Relaxed surfaces of Ir2ZnGe2 (P-4c2)

Miller indices refer to the conventional cell with roughly a = 5.8 Å, c = 9.3 Å. A slab's termination, or an adsorbate's site, needn't be the most stable one. Unless it was free, the lattice is the bulk crystal's, which may come from another functional.

A (102) slab (24 Ge, 24 Ir and 12 Zn atoms), relaxed in r2SCAN with the first 26 atoms held:
60
Lattice="5.7177 0 0 0 14.8551 0 0 0 25.2686" pbc="T T F"
Ge 1.202 0.697 10.53
Ge 4.515 8.124 10.53
Ge 3.753 5.043 10.81
Ge 1.965 12.471 10.81
Zn 4.765 2.43 11.034
Zn 0.952 9.858 11.034
Ge 1.202 6.748 11.671
Ge 4.515 14.176 11.671
Ir 2.859 0.963 12.251
Ge 1.965 3.192 12.344
Ir 0 4.677 12.251
Ir 2.859 8.39 12.251
Ge 3.753 10.62 12.344
Ir 0 12.104 12.251
Ir 2.859 5.355 13.069
Ir 2.859 12.782 13.069
Ir 0 1.798 13.258
Ir 0 9.225 13.258
Zn 4.765 6.923 13.468
Zn 0.952 14.35 13.468
Ge 4.515 3.723 14.179
Ge 1.202 11.15 14.179
Ge 3.753 0.642 14.459
Ge 1.965 8.069 14.459
Zn 0.952 5.456 14.684
Zn 4.765 12.884 14.684
Ge 1.747 3.282 7.419
Zn 4.19 7.397 7.839
Zn 1.438 14.696 7.837
Ge 1.287 11.071 8.105
Ge 4.835 3.998 8.197
Ge 3.913 0.135 8.601
Ir 2.829 5.222 8.578
Ge 1.828 7.46 8.608
Ir 2.875 12.748 8.647
Ir 0.048 1.818 8.673
Ir 0.073 9.091 8.717
Ir 2.912 2.234 9.317
Ir 2.876 9.567 9.306
Ir 5.694 6.162 9.584
Zn 4.729 11.299 9.56
Ir 5.673 13.639 9.634
Zn 1.09 3.91 10.011
Ge 4.581 9.793 15.357
Ge 1.068 2.359 15.585
Ir 5.678 0.148 15.926
Ir 0.069 7.621 15.905
Ir 2.877 4.014 16.012
Ir 2.768 11.331 15.991
Ge 3.982 6.115 16.393
Ge 1.753 13.431 16.45
Ir 2.717 0.776 16.565
Ir 0.001 4.423 16.598
Ir 2.957 8.328 16.659
Ir 5.514 11.913 16.804
Zn 4.538 2.324 17.11
Zn 1.004 9.766 17.176
Ge 1.557 6.18 17.317
Ge 4.302 13.9 17.627
Ge 3.988 10.258 17.963

A (112) slab (32 Ge, 32 Ir and 16 Zn atoms), relaxed in r2SCAN with the first 32 atoms held:
80
Lattice="8.0861 0 0 0 12.4615 0 0 0 26.6252" pbc="T T F"
Ir 6.065 5.095 11.085
Ir 2.022 11.325 11.085
Ge 1.803 1.3 11.215
Ge 4.582 11.326 11.372
Ir 0 2.787 11.774
Zn 1.347 9.018 11.774
Ir 4.043 9.018 11.774
Zn 6.739 9.018 11.774
Ge 4.582 6.711 12.177
Ge 1.803 4.275 12.334
Ir 6.065 0.48 12.464
Ge 7.547 6.428 12.509
Ir 2.022 6.711 12.464
Zn 4.043 1.913 12.799
Ge 6.283 3.575 13.155
Ir 4.043 4.591 13.313
Ir 0 10.822 13.313
Ge 2.24 11.838 13.47
Zn 0 1.038 13.826
Ge 3.504 8.985 14.117
Ir 2.022 2.471 14.161
Ir 6.065 8.702 14.161
Ge 5.846 11.138 14.291
Ge 0.539 8.702 14.449
Ir 4.043 0.164 14.851
Ir 0 6.395 14.851
Zn 2.696 6.395 14.851
Zn 5.39 6.395 14.851
Ge 0.539 4.087 15.253
Ge 5.846 1.651 15.41
Ir 6.065 4.088 15.54
Ir 2.022 10.318 15.54
Ir 0.081 3.753 7.4
Ge 2.044 5.182 7.353
Ge 5.886 4.183 7.654
Zn 7.885 6.26 7.82
Ge 0.526 1.434 8.054
Ir 6.214 1.652 8.086
Ge 3.947 2.426 8.098
Ir 2.01 7.629 8.2
Ir 4.051 5.35 8.696
Ge 0.293 9.277 8.674
Ir 7.909 11.624 8.686
Zn 5.359 11.8 8.653
Zn 2.339 12.119 8.734
Ir 2.024 2.984 9.302
Ge 5.636 7.051 9.407
Ge 3.449 9.26 9.379
Ir 5.951 9.506 9.518
Zn 0.061 4.532 9.832
Ge 2.27 6.249 10.122
Ir 4.029 1.009 10.234
Ir 8.011 7.232 10.2
Ge 6.249 2.108 10.408
Zn 3.989 3.702 10.757
Ge 7.564 11.591 11.013
Ge 3.521 3.822 15.612
Zn 8.032 11.711 15.868
Ge 2.206 0.843 16.218
Ir 8.072 1.942 16.391
Ir 3.968 8.181 16.425
Ge 6.313 9.164 16.503
Zn 4.104 10.881 16.793
Ir 1.908 5.907 17.108
Ge 7.493 6.153 17.246
Ge 1.593 8.362 17.218
Ir 6.068 12.429 17.323
Zn 6.382 3.294 17.891
Ir 3.866 3.789 17.939
Ir 0.008 10.063 17.929
Zn 1.316 3.613 17.972
Ge 4.336 6.136 17.951
Ir 6.053 7.784 18.425
Ge 7.99 0.525 18.527
Ir 2.171 1.299 18.539
Ge 4.569 1.517 18.571
Zn 3.842 9.153 18.805
Ge 1.843 11.23 18.971
Ir 4.124 11.66 19.225
Ge 6.087 10.231 19.272

A (112) slab (32 Ge, 32 Ir and 16 Zn atoms), relaxed in r2SCAN with the first 32 atoms held:
80
Lattice="8.0861 0 0 0 12.4615 0 0 0 26.6252" pbc="T T F"
Ir 6.065 5.095 11.085
Ir 2.022 11.325 11.085
Ge 1.803 1.3 11.215
Ge 4.582 11.326 11.372
Ir 0 2.787 11.774
Zn 1.347 9.018 11.774
Ir 4.043 9.018 11.774
Zn 6.739 9.018 11.774
Ge 4.582 6.711 12.177
Ge 1.803 4.275 12.334
Ir 6.065 0.48 12.464
Ge 7.547 6.428 12.509
Ir 2.022 6.711 12.464
Zn 4.043 1.913 12.799
Ge 6.283 3.575 13.155
Ir 4.043 4.591 13.313
Ir 0 10.822 13.313
Ge 2.24 11.838 13.47
Zn 0 1.038 13.826
Ge 3.504 8.985 14.117
Ir 2.022 2.471 14.161
Ir 6.065 8.702 14.161
Ge 5.846 11.138 14.291
Ge 0.539 8.702 14.449
Ir 4.043 0.164 14.851
Ir 0 6.395 14.851
Zn 2.696 6.395 14.851
Zn 5.39 6.395 14.851
Ge 0.539 4.087 15.253
Ge 5.846 1.651 15.41
Ir 6.065 4.088 15.54
Ir 2.022 10.318 15.54
Ir 0.072 3.748 7.414
Ge 2.05 5.153 7.386
Ge 5.866 4.154 7.702
Zn 7.885 6.254 7.812
Ge 3.913 2.313 8.042
Ge 0.523 1.424 8.071
Ir 6.213 1.652 8.087
Ir 2.005 7.629 8.196
Ir 4.054 5.374 8.709
Ge 0.281 9.267 8.656
Ir 7.908 11.616 8.687
Zn 5.358 11.797 8.65
Zn 2.345 12.071 8.723
Ir 2.037 2.976 9.281
Ge 5.642 7.062 9.406
Ge 3.45 9.268 9.371
Ir 5.957 9.51 9.518
Zn 0.074 4.535 9.842
Ge 2.28 6.277 10.128
Ir 4.027 1.005 10.232
Ir 8.011 7.23 10.198
Ge 6.242 2.117 10.408
Zn 3.989 3.701 10.739
Ge 7.564 11.592 11.014
Ge 3.521 3.821 15.611
Zn 8.032 11.712 15.887
Ge 2.199 0.834 16.217
Ir 8.07 1.946 16.393
Ir 3.967 8.183 16.427
Ge 6.323 9.136 16.497
Zn 4.117 10.878 16.783
Ir 1.914 5.903 17.107
Ge 1.599 8.351 17.219
Ge 7.493 6.145 17.254
Ir 6.08 12.437 17.344
Zn 6.388 3.342 17.902
Ir 3.865 3.797 17.938
Ir 0.011 10.039 17.917
Zn 1.315 3.616 17.975
Ge 4.324 6.146 17.969
Ir 6.048 7.784 18.43
Ir 2.17 1.299 18.538
Ge 7.956 0.638 18.583
Ge 4.566 1.528 18.554
Zn 3.842 9.159 18.813
Ge 1.823 11.259 18.923
Ge 6.093 10.26 19.239
Ir 4.115 11.665 19.211

A (102) slab (24 Ge, 24 Ir and 12 Zn atoms), relaxed in r2SCAN with the first 26 atoms held:
60
Lattice="5.7177 0 0 0 14.8551 0 0 0 25.0439" pbc="T T F"
Ge 4.515 2.072 10.305
Ge 1.202 9.5 10.305
Ge 1.965 6.419 10.585
Ge 3.753 13.846 10.585
Zn 0.952 3.806 10.81
Zn 4.765 11.233 10.81
Ge 1.202 0.696 11.446
Ge 4.515 8.124 11.446
Ir 2.859 2.338 12.026
Ir 0 6.052 12.026
Ir 2.859 9.766 12.026
Ir 0 13.48 12.026
Ge 3.753 4.568 12.12
Ge 1.965 11.995 12.12
Ir 2.859 6.73 12.844
Ir 2.859 14.158 12.844
Ir 0 3.173 13.033
Ir 0 10.601 13.033
Zn 4.765 0.871 13.243
Zn 0.952 8.298 13.243
Ge 1.202 5.098 13.955
Ge 4.515 12.526 13.955
Ge 1.965 2.017 14.234
Ge 3.753 9.445 14.234
Zn 4.765 6.832 14.459
Zn 0.952 14.259 14.459
Zn 4.247 1.263 7.626
Zn 1.47 8.69 7.626
Ge 1.225 5.044 7.93
Ge 4.493 12.472 7.93
Ir 2.881 6.661 8.423
Ir 2.837 14.088 8.423
Ge 1.87 1.454 8.463
Ir 0.069 3.034 8.487
Ge 3.848 8.881 8.463
Ir 5.648 10.462 8.487
Ir 2.865 3.589 9.129
Ir 2.853 11.017 9.129
Ir 0.029 0.154 9.428
Zn 4.732 5.245 9.44
Ir 5.688 7.581 9.428
Zn 0.985 12.673 9.44
Ge 4.546 3.742 15.111
Ge 1.172 11.169 15.111
Ir 0.033 1.574 15.671
Ir 5.684 9.001 15.671
Ir 2.778 5.348 15.762
Ir 2.939 12.775 15.762
Ge 3.909 0.067 16.187
Ge 1.808 7.495 16.187
Ir 2.938 2.309 16.447
Ir 2.779 9.736 16.447
Ir 5.542 5.971 16.596
Ir 0.176 13.398 16.596
Zn 0.976 3.773 16.892
Zn 4.742 11.201 16.892
Ge 1.368 0.536 17.448
Ge 4.349 7.964 17.448
Ge 4.001 4.292 17.712
Ge 1.717 11.719 17.712

A (113) slab (40 Ge, 40 Ir and 20 Zn atoms), relaxed in r2SCAN with the first 32 atoms held:
100
Lattice="8.0861 0 0 4.043 15.3954 0 0 0 26.5558" pbc="T T F"
Ge 3.504 1.429 11.097
Ir 6.065 1.716 11.109
Ge 6.283 13.9 11.16
Ge 5.846 8.874 11.295
Zn 8.086 11.281 11.31
Ir 4.043 14.865 11.518
Ir 10.108 12.618 11.926
Ir 4.043 10.219 12.14
Ir 10.108 7.821 12.354
Ir 4.043 5.574 12.763
Zn 8.086 9.158 12.97
Ge 5.846 11.565 12.986
Ge 6.283 6.538 13.12
Ir 2.022 3.327 13.171
Ge 7.547 3.614 13.183
Ge 8.625 13.983 13.318
Zn 1.347 0.929 13.385
Ir 4.043 0.929 13.385
Zn 6.739 0.929 13.385
Ge 4.582 3.27 13.452
Ge 10.326 10.715 13.65
Ge 11.59 13.639 13.587
Ir 6.065 13.926 13.6
Ge 1.803 5.689 13.785
Zn 4.043 8.095 13.801
Ir 8.086 11.679 14.008
Ir 6.065 9.432 14.416
Ir 8.086 7.034 14.63
Ir 6.065 4.636 14.845
Ir 8.086 2.389 15.253
Zn 4.043 5.973 15.46
Ge 9.889 8.38 15.476
Ir 8.098 1.113 7.717
Ir 10.184 14.616 7.9
Zn 3.859 0.154 7.987
Ge 1.702 2.784 7.976
Ir 4.032 11.879 7.991
Ge 4.29 4.924 8.055
Ge 7.757 9.916 8.09
Ge 9.732 12.212 8.207
Ge 6.192 12.847 8.153
Zn 9.375 7.469 8.317
Ge 4.53 9.551 8.305
Ir 10.186 9.846 8.312
Ir 3.844 7.235 8.362
Zn 6.371 7.599 8.419
Ge 5.964 1.58 8.564
Ge 7.479 5.154 8.722
Ir 1.903 5.115 8.881
Zn 4.256 14.267 8.917
Ir 3.919 2.765 8.979
Ir 8.044 13.328 9.537
Ir 2.035 0.429 9.557
Ir 6.127 10.844 9.7
Ge 8.324 1.772 10.297
Ir 8.073 8.748 10.277
Ge 9.927 14.703 10.397
Zn 4.078 12.247 10.53
Ir 6.119 6.509 10.716
Ge 3.55 6.785 10.668
Ge 10.262 9.862 10.676
Zn 5.363 4.119 10.793
Zn 2.654 4.023 10.929
Ir 8.028 4.097 10.881
Ge 8.73 6.43 10.881
Ge 3.474 0.31 15.619
Ge 2.312 3.199 15.587
Ir 5.991 0.211 15.696
Zn 6.731 13.113 15.822
Ge 4.695 10.814 15.909
Ir 3.963 13.136 15.876
Ge 0.359 0.067 16.011
Zn 9.427 13.145 15.966
Ge 6.212 7.404 16.081
Ge 7.616 10.421 16.097
Ir 10.158 10.744 16.056
Zn 8.154 4.95 16.229
Ge 5.849 2.602 16.34
Ir 4.019 8.504 16.49
Ir 2.064 6.425 17.107
Ir 1.985 1.318 17.242
Ir 3.938 3.928 17.231
Ir 8.019 14.491 17.733
Ir 5.868 12.18 17.901
Zn 8.245 2.779 18.019
Ge 3.37 12.086 18.039
Ge 5.959 0.466 18.195
Ir 6.1 7.471 18.442
Zn 10.345 9.668 18.383
Ir 7.824 10.023 18.418
Ge 5.594 5.158 18.498
Ge 8.519 7.684 18.454
Zn 5.271 9.829 18.499
Ge 5.69 14.589 18.514
Ge 2.049 4.36 18.559
Ir 7.994 5.323 18.735
Ge 3.651 7.444 18.718
Ge 8.246 12.345 18.727
Zn 3.792 1.687 18.808
Ir 5.994 2.787 18.831

A (111) slab (24 Ge, 24 Ir and 12 Zn atoms), relaxed in r2SCAN with the first 23 atoms held:
60
Lattice="8.0861 0 0 4.043 10.3078 0 0 0 26.1739" pbc="T T F"
Ir 8.086 1.189 11.032
Ge 8.625 7.234 11.174
Ir 6.065 7.32 11.448
Ge 3.504 7.063 11.576
Ge 5.846 1.783 11.871
Ir 4.043 3.37 11.961
Ge 5.846 4.956 12.052
Ge 7.547 9.984 12.347
Ir 10.108 9.727 12.475
Ge 4.582 9.813 12.748
Ir 8.086 5.55 12.891
Ge 2.24 4.533 13.044
Zn 8.086 2.842 13.201
Ir 2.022 1.374 13.308
Ir 4.043 7.731 13.821
Zn 6.739 7.731 13.821
Zn 9.433 7.731 13.821
Ir 6.065 3.78 14.334
Zn 4.043 2.312 14.441
Ge 6.283 0.621 14.598
Ir 8.086 9.911 14.751
Ge 4.582 5.649 14.894
Ir 10.108 5.735 15.167
Ge 6.2 4.3 7.517
Ir 4.17 3.024 7.696
Ge 1.937 3.681 8.276
Ge 10.147 6.649 8.272
Ir 8.176 5.265 8.414
Ge 7.924 1.442 8.537
Ir 2.189 1.268 8.837
Ge 4.58 0.926 8.92
Ge 6.594 7.14 9.039
Ir 4.111 7.223 9.301
Ir 6.156 2.684 9.473
Zn 4.325 4.648 9.642
Zn 5.321 9.425 9.883
Zn 10.614 9.246 9.954
Ir 7.931 9.248 10.078
Ir 10.127 5.302 10.603
Zn 7.963 3.996 10.671
Ge 2.15 2.376 10.918
Ge 7.651 5.313 15.333
Ir 8.088 1.802 15.627
Ge 1.796 0.147 15.668
Ge 1.861 3.326 15.668
Ir 6.041 8.03 16.148
Ge 3.631 8.458 16.143
Ir 4.06 3.96 16.588
Ge 8.527 8.408 16.79
Ge 6.089 2.518 16.871
Ir 10.204 10.19 16.907
Zn 3.851 0.985 17.073
Zn 5.313 6.092 17.511
Ir 7.879 6.189 17.489
Zn 2.237 5.394 17.675
Ir 1.891 2.427 17.965
Zn 8.15 0.771 18.123
Ge 8.321 4.012 18.57
Ir 5.97 4.055 18.719
Ge 3.928 2.82 19.056
